Relaxed point defects in CsLuHgTe3 (Cmcm)

Each is one defect in a periodic cell, named by the atoms that it adds and removes. Nearby atoms may have rearranged, and its site needn't be the most stable one. Unless it was free, the lattice is the bulk crystal's, which may come from another functional.

One Te vacancy (Cs8Hg8Lu8Te23, charge +2), relaxed in r2SCAN+rVV10:
47
Lattice="6.6322 8.3554 0 4.4214 0 11.6421 11.0536 -8.3554 0" pbc="T T T"
Lu 4.349 -0.107 0.09
Lu 8.914 -0.069 0.089
Te 8.849 -6.274 0.437
Te 2.225 2.02 0.397
Te 6.627 1.984 0.377
Te 11.046 2.059 0.428
Cs 11.133 -4.168 2.763
Hg 6.591 0.727 2.849
Cs 4.381 4.191 2.762
Te 4.384 -1.107 2.931
Te 17.706 -1.066 2.919
Hg 2.207 0.818 2.897
Hg 11.057 0.813 2.882
Hg 15.548 0.813 2.889
Cs 8.828 4.113 2.891
Cs 13.225 4.124 2.911
Te 8.851 -1.101 2.986
Te 13.297 -1.016 2.983
Te 6.454 2.185 5.259
Te 15.683 2.249 5.32
Te 13.277 -6.264 5.363
Te 11.051 1.804 5.463
Lu 8.492 0.212 5.706
Lu 13.632 0.265 5.715
Lu 4.34 -0.027 5.841
Lu 17.759 -0.014 5.822
Te 6.644 -2.089 6.235
Te 15.433 -2.058 6.243
Te 8.825 6.233 6.267
Te 8.688 0.998 8.617
Hg 15.6 -0.871 8.743
Hg 19.894 -0.8 8.722
Te 4.423 1.043 8.718
Te 13.4 1.049 8.652
Te 17.702 1.077 8.738
Cs 11.015 4.119 8.705
Cs 6.642 4.187 8.741
Cs 13.323 -4.172 8.774
Cs 8.853 -4.113 8.776
Hg 6.494 -0.939 8.753
Hg 11.049 -0.209 9.259
Te 11.083 -2.158 11.185
Te 15.52 -2.094 11.217
Te 19.897 -2.089 11.174
Te 13.225 6.2 11.218
Lu 17.72 0.003 11.636
Lu 11.038 8.329 11.641

One Te vacancy (Cs8Hg8Lu8Te23, charge -2), loosely relaxed in r2SCAN+rVV10:
47
Lattice="6.6322 8.3554 0 4.4214 0 11.6421 11.0536 -8.3554 0" pbc="T T T"
Lu 11.088 -8.212 0.007
Lu 8.764 0.029 0.118
Lu 4.345 0.213 0.063
Te 2.095 2.259 0.331
Te 8.78 -6.217 0.451
Te 11.029 2.107 0.467
Te 6.604 1.974 0.713
Cs 11.113 -4.21 2.911
Te 8.944 -1.091 2.926
Te 13.344 -1.03 2.916
Te 17.845 -0.917 2.875
Hg 5.789 -0.615 2.939
Hg 2.997 0.654 2.864
Hg 11.085 0.769 2.931
Hg 15.594 0.797 2.902
Cs 4.44 4.197 2.908
Cs 8.845 4.168 2.929
Cs 13.255 4.188 2.942
Te 6.617 1.957 5.135
Te 13.184 -6.157 5.418
Te 11.043 2.093 5.399
Te 15.448 2.121 5.368
Lu 17.738 0.1 5.746
Lu 4.368 0.162 5.714
Lu 8.759 0.015 5.75
Lu 13.257 0.035 5.843
Te 8.87 6.322 6.148
Te 15.489 -2.01 6.243
Te 6.523 -2.052 6.306
Te 11.032 -2.042 6.265
Cs 6.653 4.156 8.58
Cs 8.84 -4.127 8.727
Cs 13.282 -4.137 8.728
Hg 11.084 -0.792 8.748
Hg 15.521 -0.803 8.745
Hg 19.931 -0.809 8.651
Te 4.429 1.054 8.659
Te 8.862 1.063 8.732
Te 17.703 1.07 8.728
Hg 6.663 -0.792 8.784
Te 13.287 1.063 8.767
Cs 11.072 4.154 8.972
Te 10.942 -2.015 11.244
Te 15.441 -2.046 11.215
Te 19.9 -1.996 11.166
Te 13.292 6.358 11.305
Lu 17.658 0.029 11.634

One Te vacancy (Cs8Hg8Lu8Te23, charge -1, atomic moments summing to 0.6 μB), relaxed in r2SCAN+rVV10:
47
Lattice="6.6322 8.3554 0 4.4214 0 11.6421 11.0536 -8.3554 0" pbc="T T T"
Lu 11.077 -8.271 0.07
Lu 8.778 0.033 0.05
Te 8.802 -6.234 0.469
Te 11.034 2.093 0.46
Te 2.172 2.15 0.475
Te 6.616 2.022 0.628
Cs 11.069 -4.185 2.911
Te 8.79 -1.061 2.906
Te 13.303 -1.05 2.904
Te 17.833 -0.99 2.911
Hg 5.836 -0.047 2.931
Hg 2.928 0.469 2.877
Hg 11.019 0.735 2.912
Hg 15.571 0.772 2.91
Cs 8.827 4.145 2.924
Cs 4.457 4.181 2.907
Cs 13.202 4.218 2.927
Te 6.628 2.032 5.216
Te 13.254 -6.25 5.313
Te 11.058 2.083 5.368
Te 15.468 2.1 5.362
Lu 8.78 0.034 5.74
Lu 13.266 0.015 5.82
Lu 17.734 0.06 5.783
Lu 4.426 0.162 5.897
Te 11.02 -2.046 6.244
Te 15.5 -2.036 6.241
Te 8.909 6.328 6.206
Te 6.549 -2.046 6.277
Cs 8.836 -4.151 8.718
Cs 13.279 -4.14 8.685
Hg 11.047 -0.803 8.726
Hg 15.508 -0.795 8.727
Hg 19.937 -0.798 8.705
Te 8.844 1.081 8.692
Te 13.265 1.051 8.736
Te 17.711 1.073 8.725
Cs 6.665 4.194 8.68
Hg 6.641 -0.791 8.759
Te 4.435 1.098 8.763
Cs 11.074 4.166 8.903
Te 10.968 -2.039 11.218
Te 15.448 -2.05 11.199
Te 19.909 -2.02 11.197
Te 13.303 6.345 11.268
Lu 17.666 0.025 11.636
Lu 8.821 0.174 11.578

One Lu vacancy (Cs8Hg8Lu7Te24, charge -3), loosely relaxed in r2SCAN+rVV10:
47
Lattice="6.6322 8.3554 0 4.4214 0 11.6421 11.0536 -8.3554 0" pbc="T T T"
Te 11.019 2.072 0.443
Te 2.389 2.191 0.415
Te 8.628 -6.114 0.463
Te 6.656 2.051 0.452
Hg 2.006 0.739 2.683
Hg 15.667 0.711 2.681
Cs 11.055 -4.256 2.784
Te 8.873 -1.084 2.923
Te 13.264 -1.067 2.928
Te 4.403 -1.042 2.922
Hg 6.629 0.742 2.897
Hg 11.096 0.798 2.902
Cs 4.445 4.153 2.918
Cs 8.863 4.196 2.91
Te 17.687 -1.17 2.998
Cs 13.225 4.184 2.987
Te 13.25 -6.31 5.26
Te 15.486 2.017 5.275
Te 6.687 2.095 5.331
Te 11.049 2.071 5.388
Lu 8.822 -0.014 5.843
Lu 13.289 0.005 5.793
Lu 17.714 -0.043 5.782
Lu 4.41 0.041 5.852
Te 11.062 -2.078 6.244
Te 15.429 -2.097 6.298
Te 6.623 -2.023 6.35
Te 8.871 6.307 6.364
Cs 8.884 -4.184 8.639
Te 4.416 1.172 8.629
Cs 13.248 -4.191 8.717
Cs 17.663 -4.15 8.706
Hg 11.012 -0.793 8.723
Hg 15.477 -0.745 8.731
Te 17.706 1.038 8.709
Te 8.84 1.067 8.704
Te 13.238 1.086 8.706
Cs 11.055 4.253 8.842
Hg 6.435 -0.71 8.941
Hg 20.101 -0.743 8.94
Te 19.719 -2.191 11.213
Te 11.09 -2.065 11.181
Te 15.441 -2.046 11.18
Te 13.483 6.112 11.158
Lu 8.748 -0.013 11.641
Lu 13.261 0.007 11.639
Lu 17.778 0.011 11.639

One Lu vacancy (Cs8Hg8Lu7Te24, charge -2, atomic moments summing to 0.6 μB), relaxed in r2SCAN+rVV10:
47
Lattice="6.6322 8.3554 0 4.4214 0 11.6421 11.0536 -8.3554 0" pbc="T T T"
Te 6.678 2.074 0.446
Te 10.998 2.089 0.444
Te 2.431 2.187 0.397
Te 8.58 -6.121 0.464
Hg 15.606 0.736 2.708
Hg 2.067 0.759 2.69
Cs 11.049 -4.28 2.763
Te 4.421 -1.053 2.896
Te 8.871 -1.078 2.905
Te 13.249 -1.071 2.931
Hg 6.636 0.756 2.891
Hg 11.083 0.808 2.905
Cs 4.452 4.171 2.946
Cs 8.844 4.203 2.902
Te 17.689 -1.118 2.997
Cs 13.217 4.199 3.024
Te 13.248 -6.306 5.266
Te 15.484 2.029 5.298
Te 6.683 2.094 5.325
Te 11.042 2.074 5.39
Lu 4.409 0.034 5.826
Lu 8.826 -0.019 5.836
Lu 13.282 0.017 5.794
Lu 17.704 -0.033 5.798
Te 11.065 -2.076 6.242
Te 15.426 -2.092 6.304
Te 6.624 -2.03 6.328
Te 8.863 6.306 6.358
Cs 8.894 -4.198 8.603
Te 4.416 1.113 8.629
Cs 13.263 -4.205 8.724
Cs 17.654 -4.174 8.681
Hg 11.026 -0.805 8.725
Hg 15.47 -0.757 8.739
Te 8.859 1.071 8.699
Te 13.24 1.079 8.724
Te 17.687 1.051 8.732
Hg 20.037 -0.764 8.934
Hg 6.501 -0.737 8.919
Cs 11.059 4.281 8.865
Te 19.681 -2.192 11.23
Te 11.114 -2.09 11.182
Te 15.432 -2.07 11.188
Te 13.532 6.126 11.166
Lu 8.836 -0.009 11.634
Lu 13.265 0.002 11.637
Lu 17.702 0.011 11.639

One interstitial Te atom (Cs8Hg8Lu8Te25, charge -2), loosely relaxed in r2SCAN+rVV10:
49
Lattice="6.6322 8.3554 0 4.4214 0 11.6421 11.0536 -8.3554 0" pbc="T T T"
Lu 6.621 8.331 0.008
Te 12.457 2.837 0.11
Te 9.664 2.884 0.105
Lu 13.19 0.006 0.232
Lu 8.874 0.07 0.203
Te 9.023 -6.265 0.544
Te 2.142 2.128 0.507
Te 6.42 2.163 0.557
Hg 11.033 0.739 2.337
Te 4.352 -1.084 2.917
Te 17.685 -1.128 2.911
Hg 15.449 0.715 2.937
Hg 2.156 0.756 2.934
Cs 11.008 -4.17 2.982
Te 13.419 -1.271 2.987
Te 8.621 -1.204 2.977
Hg 6.582 0.764 2.954
Cs 4.393 4.062 3.04
Cs 8.745 4.154 3.272
Cs 13.219 4.116 3.35
Te 11.011 1.829 5.208
Te 13.184 -6.354 5.423
Te 15.478 1.921 5.426
Te 6.567 2.001 5.459
Lu 13.195 -0.154 5.789
Lu 8.818 -0.09 5.776
Lu 4.349 -0.037 5.831
Lu 17.649 -0.161 5.864
Te 10.967 -2.215 6.278
Te 15.427 -2.236 6.341
Te 6.536 -2.064 6.407
Te 8.865 6.18 6.381
Cs 15.411 4.143 8.541
Te 13.19 0.924 8.636
Hg 10.949 -0.848 8.708
Te 17.678 0.908 8.687
Te 4.302 1.126 8.734
Te 8.836 1.129 8.687
Cs 17.645 -4.164 8.847
Hg 19.903 -0.87 8.828
Hg 15.417 -0.841 8.768
Hg 6.567 -0.615 8.787
Cs 13.091 -4.163 8.921
Cs 11.155 4.123 8.863
Te 13.259 6.395 11.192
Te 15.435 -2.051 11.271
Te 19.866 -2.078 11.296
Te 11.035 -1.85 11.264
Lu 8.778 0.075 11.618

One interstitial Te atom (Cs8Hg8Lu8Te25, charge -1, atomic moments summing to 0.6 μB), loosely relaxed in r2SCAN+rVV10:
49
Lattice="6.6322 8.3554 0 4.4214 0 11.6421 11.0536 -8.3554 0" pbc="T T T"
Lu 6.657 8.292 0.003
Lu 13.347 -0.082 0.087
Lu 8.692 -0.019 0.06
Te 9.661 2.726 0.281
Te 12.488 2.701 0.31
Te 9.057 -6.281 0.515
Te 2.154 2.083 0.498
Te 6.38 2.127 0.51
Hg 11.047 0.909 2.488
Te 13.307 -1.154 2.923
Te 4.371 -1.108 2.919
Te 8.745 -1.073 2.922
Te 17.658 -1.117 2.917
Hg 2.173 0.736 2.938
Hg 15.439 0.749 2.945
Hg 6.572 0.774 2.94
Cs 15.405 -4.253 3.002
Cs 11.018 -4.193 2.981
Cs 8.691 4.219 3.332
Cs 13.332 4.24 3.401
Te 11.03 1.92 5.266
Te 13.197 -6.36 5.417
Te 15.475 1.947 5.444
Te 6.544 2.017 5.44
Lu 4.36 -0.05 5.83
Lu 13.194 -0.122 5.79
Lu 17.649 -0.14 5.841
Lu 8.811 -0.035 5.799
Te 10.953 -2.18 6.26
Te 15.409 -2.205 6.295
Te 6.583 -2.054 6.408
Te 8.842 6.196 6.389
Te 13.177 0.948 8.643
Hg 10.935 -0.826 8.693
Hg 15.402 -0.847 8.73
Te 17.664 0.929 8.695
Te 4.331 1.096 8.744
Te 8.814 1.123 8.696
Cs 15.43 4.112 8.684
Cs 13.136 -4.173 8.845
Cs 17.617 -4.161 8.83
Hg 19.897 -0.837 8.83
Hg 6.583 -0.665 8.823
Cs 11.126 4.121 8.775
Te 10.949 -2.006 11.193
Te 13.251 6.3 11.212
Te 19.94 -2.154 11.264
Te 15.424 -1.975 11.269
Lu 8.754 0.012 11.618

One interstitial Cs atom (Cs9Hg8Lu8Te24, charge +1), loosely relaxed in r2SCAN+rVV10:
49
Lattice="6.6322 8.3554 0 4.4214 0 11.6421 11.0536 -8.3554 0" pbc="T T T"
Lu 11.008 -8.176 0.031
Lu 13.212 0.027 0.045
Te 6.467 1.871 0.161
Te 2.21 2.153 0.42
Te 8.767 -6.201 0.484
Te 10.932 2.059 0.484
Cs 8.192 4.338 1.6
Hg 6.685 0.862 2.744
Te 4.383 -0.968 2.828
Cs 13.265 4.145 2.841
Cs 11.005 -4.182 2.894
Cs 15.462 -4.146 2.893
Te 8.817 -1.085 2.854
Te 13.244 -1.083 2.906
Hg 15.419 0.799 2.922
Hg 2.22 0.921 2.902
Te 17.722 -0.954 2.955
Hg 10.994 0.822 2.952
Cs 9.76 4.414 4.487
Te 6.797 2.137 5.209
Te 13.274 -6.117 5.347
Te 15.413 2.067 5.389
Te 11.332 1.681 5.551
Lu 8.887 -0.121 5.762
Lu 4.439 0.228 5.764
Lu 17.671 0.179 5.846
Lu 13.452 -0.304 5.859
Te 6.513 -2.05 6.089
Te 11.05 -2.233 6.253
Te 15.715 -2.182 6.285
Te 8.834 6.726 6.656
Hg 6.562 -0.476 8.351
Te 8.896 1.084 8.612
Cs 15.328 4.217 8.641
Cs 13.229 -4.103 8.746
Hg 11 -0.905 8.697
Hg 15.526 -0.842 8.723
Te 13.26 0.923 8.717
Te 4.468 1.381 8.693
Cs 11.026 4.239 8.654
Te 17.563 1.211 8.804
Cs 6.804 4.293 8.84
Hg 19.935 -0.327 9.077
Te 13.122 6.521 10.749
Te 10.935 -2.172 11.165
Te 15.49 -2.108 11.196
Te 19.937 -1.987 11.287
Lu 8.718 -0.063 11.538
Lu 13.211 -0.134 11.584

One interstitial Lu atom (Cs8Hg8Lu9Te24, charge +3), loosely relaxed in r2SCAN+rVV10:
49
Lattice="6.6322 8.3554 0 4.4214 0 11.6421 11.0536 -8.3554 0" pbc="T T T"
Lu 4.371 -0.125 0.041
Lu 8.846 -0.263 0.095
Lu 17.587 0.017 0.058
Te 8.833 -6.239 0.427
Te 2.229 1.962 0.436
Te 6.576 2.028 0.62
Te 11.094 2.066 0.591
Cs 11.123 -4.187 2.874
Te 4.412 -1.071 2.925
Te 17.674 -1.062 2.922
Te 13.287 -0.999 2.868
Hg 15.537 0.848 2.888
Cs 13.266 4.171 2.922
Cs 15.435 -4.174 2.992
Te 8.858 -1.109 2.971
Hg 2.19 0.815 2.957
Hg 11.021 0.7 3.097
Hg 6.645 0.66 3.155
Cs 8.823 4.225 3.263
Te 15.494 2.17 5.323
Te 13.285 -6.232 5.395
Te 11.087 2.123 5.44
Te 6.63 2.097 5.489
Lu 13.337 0.089 5.684
Lu 17.67 0.1 5.801
Lu 4.379 0.025 5.866
Lu 8.861 0.039 5.92
Te 6.634 -2.072 6.225
Te 15.455 -1.961 6.299
Te 11.171 -1.943 6.255
Te 8.752 6.381 6.294
Cs 9.074 -4.054 8.381
Cs 10.799 4.292 8.434
Cs 13.354 -4.14 8.707
Hg 6.607 -0.798 8.655
Hg 11.054 -0.757 8.745
Cs 17.638 -4.166 8.753
Hg 19.833 -0.766 8.78
Hg 15.551 -0.725 8.752
Te 4.424 1.005 8.794
Te 8.818 1.025 8.839
Te 17.696 1.146 8.768
Te 13.267 1.232 8.863
Lu 13.241 3.197 10.994
Te 19.923 -2.154 11.196
Te 11.037 -2.142 11.166
Te 15.537 -2.071 11.188
Te 13.226 6.133 11.156
Lu 17.82 -0.053 11.571

One interstitial Lu atom (Cs8Hg8Lu9Te24, charge +2, atomic moments summing to 0.5 μB), loosely relaxed in r2SCAN+rVV10:
49
Lattice="6.6322 8.3554 0 4.4214 0 11.6421 11.0536 -8.3554 0" pbc="T T T"
Lu 4.399 -0.118 0.056
Lu 17.599 -0.007 0.051
Lu 8.854 -0.121 0.205
Te 8.854 -6.254 0.431
Te 2.214 1.957 0.435
Te 11.157 2.153 0.534
Te 6.509 2.1 0.574
Cs 11.131 -4.184 2.874
Te 4.381 -1.088 2.935
Te 17.672 -1.068 2.932
Te 13.326 -1.011 2.894
Hg 15.545 0.846 2.901
Cs 13.263 4.165 2.924
Cs 15.437 -4.192 2.987
Te 8.865 -1.136 3.023
Hg 11.034 0.713 2.987
Hg 2.185 0.803 2.956
Hg 6.645 0.668 3.05
Cs 8.808 4.19 3.23
Te 15.499 2.18 5.335
Te 13.284 -6.243 5.404
Te 11.066 2.088 5.406
Te 6.619 2.058 5.459
Lu 13.331 0.1 5.698
Lu 4.386 0.007 5.848
Lu 17.663 0.098 5.815
Lu 8.853 0.02 5.911
Te 6.627 -2.09 6.234
Te 15.453 -1.962 6.313
Te 11.177 -1.947 6.269
Te 8.743 6.37 6.291
Cs 9.082 -4.044 8.429
Cs 10.794 4.27 8.429
Cs 13.356 -4.126 8.739
Hg 6.604 -0.834 8.687
Cs 17.626 -4.165 8.752
Hg 19.831 -0.76 8.779
Hg 11.073 -0.74 8.765
Hg 15.552 -0.731 8.779
Te 4.424 0.996 8.781
Te 8.809 1.01 8.829
Te 17.697 1.145 8.777
Te 13.282 1.218 8.788
Lu 13.242 3.154 10.916
Te 11.086 -2.096 11.202
Te 19.898 -2.146 11.195
Te 15.5 -2.037 11.227
Te 13.239 6.115 11.181
Lu 17.782 -0.04 11.611

One interstitial Hg atom (Cs8Hg9Lu8Te24, charge +2), relaxed in r2SCAN+rVV10:
49
Lattice="6.6322 8.3554 0 4.4214 0 11.6421 11.0536 -8.3554 0" pbc="T T T"
Lu 8.781 0.163 0.03
Lu 10.99 -8.251 0.093
Te 8.878 -6.15 0.463
Te 2.22 2.071 0.467
Te 6.557 2.139 0.485
Te 11.097 2.222 0.464
Hg 11.048 5.028 0.513
Te 4.421 -1.208 2.821
Cs 11.137 -4.154 2.91
Te 17.662 -1.082 2.912
Te 8.89 -0.972 2.861
Te 13.263 -0.936 2.884
Hg 2.213 0.703 2.896
Hg 6.591 0.746 2.912
Hg 15.526 0.838 2.899
Cs 15.397 -4.171 2.958
Hg 11.077 0.915 2.971
Cs 6.839 -4.2 3.14
Cs 8.65 4.112 3.177
Te 13.307 -6.367 5.35
Te 6.547 1.986 5.395
Te 15.55 2.05 5.385
Te 11.051 2.119 5.438
Lu 8.839 0.002 5.792
Lu 13.288 0.035 5.826
Lu 4.389 -0.079 5.922
Lu 17.7 -0.03 5.856
Te 6.631 -2.107 6.236
Te 11.069 -2.064 6.185
Te 15.46 -2.064 6.269
Te 8.809 6.233 6.324
Cs 8.859 -4.189 8.489
Hg 11.007 -0.742 8.598
Cs 13.347 -4.161 8.658
Hg 6.692 -0.801 8.656
Hg 15.484 -0.755 8.707
Te 8.817 1.079 8.726
Te 17.715 1.113 8.74
Cs 11.02 4.187 8.712
Cs 17.63 -4.133 8.808
Hg 19.854 -0.795 8.759
Te 4.447 0.995 8.771
Te 13.228 1.08 8.755
Te 11.174 -2.084 11.077
Te 13.134 6.242 11.126
Te 19.934 -2.053 11.238
Te 15.473 -1.832 11.254
Lu 17.839 0.049 11.615
Lu 8.821 0.063 11.614

One interstitial Hg atom (Cs8Hg9Lu8Te24, charge +1, atomic moments summing to 0.6 μB), relaxed in r2SCAN+rVV10:
49
Lattice="6.6322 8.3554 0 4.4214 0 11.6421 11.0536 -8.3554 0" pbc="T T T"
Lu 10.989 -8.258 0.045
Lu 4.406 0.012 0.002
Te 11.088 2.018 0.433
Te 2.221 2.081 0.445
Te 8.825 -6.192 0.457
Te 6.6 2.095 0.464
Hg 11.033 4.956 0.637
Cs 11.093 -4.16 2.895
Cs 15.442 -4.186 2.941
Te 4.413 -1.065 2.918
Te 17.682 -1.058 2.908
Te 8.853 -1.011 2.883
Te 13.287 -1.003 2.902
Hg 2.193 0.797 2.908
Hg 6.619 0.812 2.933
Hg 15.515 0.827 2.901
Hg 11.072 0.828 2.963
Cs 6.788 -4.21 3.124
Cs 8.687 4.133 3.148
Te 13.271 -6.293 5.375
Te 6.598 2.05 5.423
Te 11.058 2.101 5.413
Te 15.53 2.068 5.382
Lu 8.842 0.009 5.801
Lu 13.29 0.027 5.823
Lu 17.701 -0.009 5.841
Lu 4.395 -0.008 5.862
Te 6.622 -2.071 6.241
Te 11.067 -2.057 6.2
Te 15.474 -2.059 6.271
Te 8.829 6.271 6.311
Cs 8.871 -4.134 8.544
Hg 11.071 -0.704 8.608
Cs 13.31 -4.142 8.675
Hg 15.488 -0.771 8.728
Hg 6.634 -0.739 8.654
Te 4.401 1.068 8.749
Te 8.836 1.075 8.745
Te 13.287 1.11 8.736
Te 17.698 1.097 8.744
Cs 11.029 4.194 8.708
Cs 17.664 -4.142 8.772
Hg 19.867 -0.786 8.762
Te 11.157 -2.058 11.062
Te 13.121 6.307 11.111
Te 19.932 -2.079 11.219
Te 15.481 -1.998 11.212
Lu 17.779 -0.014 11.623
Lu 13.243 0.057 11.638

Te in place of one Cs atom (Cs7Hg8Lu8Te25, charge +1), loosely relaxed in r2SCAN+rVV10:
48
Lattice="6.6322 8.3554 0 4.4214 0 11.6421 11.0536 -8.3554 0" pbc="T T T"
Lu 13.109 -0.147 0.025
Lu 8.815 0.049 0.004
Lu 4.488 0.053 0
Te 2.283 2.143 0.38
Te 6.666 2.143 0.437
Te 11.108 2.071 0.404
Te 9.04 -6.256 0.68
Te 10.067 -4.891 2.904
Cs 15.46 -4.136 2.93
Te 12.96 -1.261 2.912
Te 8.803 -1.019 2.884
Te 17.844 -1.041 2.943
Te 4.331 -0.906 2.912
Hg 15.327 0.082 2.92
Hg 6.618 0.83 2.912
Hg 10.929 0.884 2.903
Hg 2.077 1.174 2.924
Cs 8.869 4.17 2.905
Cs 13.098 4.285 2.88
Te 15.664 2.109 5.135
Te 11.102 2.097 5.385
Te 6.655 2.155 5.378
Te 13.34 -6.214 5.476
Lu 13.074 -0.126 5.808
Lu 4.489 0.047 5.817
Lu 8.806 0.055 5.792
Lu 17.893 0.008 5.878
Te 10.969 -2.124 6.227
Te 15.505 -1.917 6.249
Te 6.651 -2.051 6.263
Te 8.928 6.269 6.297
Te 13.289 1.068 8.624
Cs 8.856 -4.175 8.658
Cs 13.286 -4.134 8.733
Cs 17.706 -4.09 8.702
Hg 6.652 -0.765 8.727
Hg 11.028 -0.782 8.679
Hg 19.959 -0.772 8.746
Te 8.857 1.101 8.71
Hg 15.474 -0.805 8.795
Te 4.452 1.105 8.775
Te 17.719 1.059 8.825
Cs 11.067 4.228 8.788
Te 15.415 -2.147 11.227
Te 11.096 -2.047 11.155
Te 13.373 6.265 11.181
Te 19.94 -1.966 11.259
Lu 4.636 -0.01 11.634

Te in place of one Cs atom (Cs7Hg8Lu8Te25, charge -1), loosely relaxed in r2SCAN+rVV10:
48
Lattice="6.6322 8.3554 0 4.4214 0 11.6421 11.0536 -8.3554 0" pbc="T T T"
Lu 8.805 0.003 0.014
Te 8.79 -6.37 0.383
Te 2.144 1.993 0.418
Te 11.014 2.105 0.383
Te 6.568 2.088 0.451
Cs 6.799 -4.185 2.859
Te 11.842 -3.297 2.921
Te 4.436 -1.094 2.886
Te 17.697 -1.127 2.903
Te 8.866 -1.027 2.899
Te 13.26 -0.942 2.909
Hg 2.23 0.826 2.913
Hg 6.704 0.771 2.912
Hg 11.003 0.914 2.889
Hg 15.989 1.131 2.885
Cs 8.815 4.139 2.911
Cs 15.402 -4.236 2.965
Te 13.23 -6.397 5.428
Te 6.594 2.047 5.399
Te 15.449 2.017 5.384
Te 11.036 2.102 5.396
Lu 4.403 -0.064 5.778
Lu 17.657 -0.095 5.808
Lu 8.844 -0.015 5.829
Lu 13.196 -0.004 5.973
Te 11.071 -2.155 6.083
Te 6.629 -2.122 6.255
Te 15.4 -2.092 6.305
Te 8.812 6.19 6.278
Hg 10.995 -0.859 8.554
Cs 8.87 -4.161 8.657
Cs 13.233 -4.183 8.741
Hg 19.842 -0.869 8.738
Hg 6.621 -0.833 8.721
Te 4.375 0.981 8.719
Te 17.647 1.014 8.693
Te 8.779 1.06 8.741
Te 13.219 1.101 8.749
Cs 11.017 4.169 8.747
Cs 17.601 -4.197 8.771
Hg 15.364 -0.906 8.875
Te 11.041 -2.048 11.126
Te 19.83 -2.139 11.21
Te 13.257 6.201 11.171
Te 15.461 -2.161 11.359
Lu 17.587 -0.037 11.508
Lu 8.813 -0.012 11.632
Lu 11.039 8.263 11.606

Te in place of one Cs atom (Cs7Hg8Lu8Te25, charge -3), loosely relaxed in r2SCAN+rVV10:
48
Lattice="6.6322 8.3554 0 4.4214 0 11.6421 11.0536 -8.3554 0" pbc="T T T"
Lu 13.269 -0.014 0.049
Lu 6.626 8.316 0.04
Te 8.892 -6.309 0.338
Te 11.075 2.133 0.41
Te 6.554 2.203 0.42
Te 2.176 2.004 0.452
Cs 6.979 -4.121 2.832
Te 17.611 -1.116 2.927
Te 4.506 -0.998 2.881
Te 8.921 -0.971 2.874
Te 13.299 -0.997 2.913
Hg 2.128 0.752 2.936
Hg 6.879 0.925 2.899
Hg 11.158 0.905 2.889
Hg 15.399 0.9 2.881
Cs 8.888 4.218 2.917
Cs 15.14 -4.217 2.988
Te 10.997 -3.715 3.012
Te 13.236 -6.404 5.447
Te 11.088 2.07 5.402
Te 15.432 1.946 5.454
Te 6.63 2.07 5.45
Te 11.025 -2.409 5.663
Lu 8.939 -0.07 5.839
Lu 17.624 -0.063 5.835
Lu 4.433 -0.027 5.772
Lu 13.176 -0.126 5.928
Te 6.646 -2.103 6.25
Te 8.835 6.214 6.286
Te 15.435 -2.139 6.381
Hg 11.066 -0.89 8.279
Cs 8.934 -4.129 8.605
Cs 13.217 -4.156 8.744
Hg 6.66 -0.781 8.709
Hg 19.869 -0.823 8.745
Te 4.403 1.005 8.732
Te 17.667 1.002 8.737
Te 8.798 1.103 8.741
Cs 11.079 4.174 8.719
Cs 17.627 -4.169 8.839
Te 13.325 1.117 8.763
Hg 15.416 -0.909 8.965
Te 11.064 -1.969 11.061
Te 19.894 -2.132 11.209
Te 13.285 6.251 11.166
Te 15.454 -2.157 11.457
Lu 8.87 0.031 11.614
Lu 13.229 0.061 11.637

Te in place of one Cs atom (Cs7Hg8Lu8Te25, charge -2, atomic moments summing to 0.5 μB), loosely relaxed in r2SCAN+rVV10:
48
Lattice="6.6322 8.3554 0 4.4214 0 11.6421 11.0536 -8.3554 0" pbc="T T T"
Lu 6.625 8.309 0.002
Te 8.848 -6.328 0.362
Te 2.184 2.002 0.415
Te 6.57 2.126 0.439
Te 11.041 2.11 0.4
Cs 6.889 -4.145 2.829
Te 4.445 -1.063 2.882
Te 17.641 -1.108 2.914
Te 8.887 -0.989 2.891
Te 13.278 -0.986 2.913
Hg 2.152 0.803 2.912
Hg 6.746 0.815 2.909
Hg 11.106 0.907 2.895
Hg 15.569 0.93 2.887
Cs 8.823 4.161 2.919
Cs 15.25 -4.218 2.968
Te 11.418 -3.5 2.963
Te 13.25 -6.392 5.43
Te 15.47 2.022 5.411
Te 6.611 2.059 5.418
Te 11.065 2.092 5.402
Lu 17.65 -0.054 5.823
Lu 4.421 -0.047 5.774
Lu 8.885 -0.037 5.83
Te 11.075 -2.252 5.903
Lu 13.218 -0.033 5.93
Te 6.641 -2.116 6.249
Te 15.437 -2.087 6.346
Te 8.828 6.211 6.277
Hg 11.033 -0.889 8.417
Cs 8.898 -4.147 8.644
Cs 13.249 -4.156 8.734
Hg 6.628 -0.817 8.717
Hg 19.85 -0.835 8.735
Te 4.391 0.997 8.72
Te 17.664 1.028 8.715
Te 8.795 1.062 8.741
Cs 11.042 4.162 8.739
Cs 17.626 -4.179 8.798
Te 13.266 1.091 8.751
Hg 15.419 -0.909 8.951
Te 11.058 -2.026 11.085
Te 19.871 -2.122 11.204
Te 13.267 6.227 11.176
Te 15.468 -2.179 11.444
Lu 8.85 -0.003 11.626
Lu 13.233 0.013 11.638
Lu 17.643 -0.021 11.598
